Relaxed crystal structures

Y2C (R-3m), relaxed in PBE:
{"group": "R-3m", "cell": {"a": 3.609, "c": 18.395}, "sites": [["C", "3a", 0, 0, 0], ["Y", "6c", 0, 0, 0.2603]]}

YNb4C5 (R-3m), relaxed in r2SCAN:
{"group": "R-3m", "cell": {"a": 3.222, "c": 40.046}, "sites": [["Y", "3a", 0, 0, 0], ["Nb", "6c", 0, 0, 0.4037], ["Nb", "6c", 0, 0, 0.1986], ["C", "6c", 0, 0, 0.2933], ["C", "6c", 0, 0, 0.1028], ["C", "3b", 0, 0, 0.5]]}

YNb4N5 (R-3m), relaxed in PBE:
{"group": "R-3m", "cell": {"a": 3.056, "c": 41.823}, "sites": [["Y", "3a", 0, 0, 0], ["Nb", "6c", 0, 0, 0.2657], ["Nb", "6c", 0, 0, 0.1338], ["N", "6c", 0, 0, 0.3702], ["N", "6c", 0, 0, 0.4344], ["N", "3b", 0, 0, 0.5]]}

YNb4N5 (R-3m), relaxed in r2SCAN:
{"group": "R-3m", "cell": {"a": 3.044, "c": 41.859}, "sites": [["Y", "3a", 0, 0, 0], ["Nb", "6c", 0, 0, 0.2659], ["Nb", "6c", 0, 0, 0.1337], ["N", "6c", 0, 0, 0.3699], ["N", "6c", 0, 0, 0.4343], ["N", "3b", 0, 0, 0.5]]}

YNb4N5 (R-3m), no spin, relaxed in r2SCAN:
{"group": "R-3m", "cell": {"a": 3.041, "c": 42.301}, "sites": [["Y", "3a", 0, 0, 0], ["Nb", "6c", 0, 0, 0.2667], ["Nb", "6c", 0, 0, 0.1993], ["N", "6c", 0, 0, 0.3694], ["N", "6c", 0, 0, 0.4341], ["N", "3b", 0, 0, 0.5]]}

YNb4N5 (R-3m), relaxed in r2SCAN:
{"group": "R-3m", "cell": {"a": 3.041, "c": 42.301}, "sites": [["Y", "3a", 0, 0, 0], ["Nb", "6c", 0, 0, 0.2667], ["Nb", "6c", 0, 0, 0.1993], ["N", "6c", 0, 0, 0.3694], ["N", "6c", 0, 0, 0.4341], ["N", "3b", 0, 0, 0.5]]}

YNb2Mo2N5 (R-3m), relaxed in PBE:
{"group": "R-3m", "cell": {"a": 2.991, "c": 42.757}, "sites": [["Y", "3a", 0, 0, 0], ["Mo", "6c", 0, 0, 0.2655], ["Nb", "6c", 0, 0, 0.1992], ["N", "6c", 0, 0, 0.3726], ["N", "6c", 0, 0, 0.4349], ["N", "3b", 0, 0, 0.5]]}

YTa2Nb2N5 (R-3m), relaxed in PBE:
{"group": "R-3m", "cell": {"a": 3.045, "c": 42.438}, "sites": [["Y", "3a", 0, 0, 0], ["Ta", "6c", 0, 0, 0.2666], ["Nb", "6c", 0, 0, 0.1992], ["N", "6c", 0, 0, 0.3697], ["N", "6c", 0, 0, 0.4338], ["N", "3b", 0, 0, 0.5]]}

YTaNb3N5 (R-3m), relaxed in r2SCAN:
{"group": "R-3m", "cell": {"a": 3.037, "c": 84.661}, "sites": [["Y", "3a", 0, 0, 0], ["Y", "3b", 0, 0, 0.5], ["Ta", "6c", 0, 0, 0.3667], ["Nb", "6c", 0, 0, 0.1333], ["Nb", "6c", 0, 0, 0.0997], ["Nb", "6c", 0, 0, 0.4003], ["N", "6c", 0, 0, 0.1847], ["N", "6c", 0, 0, 0.3152], ["N", "6c", 0, 0, 0.2171], ["N", "6c", 0, 0, 0.2832], ["N", "6c", 0, 0, 0.25]]}
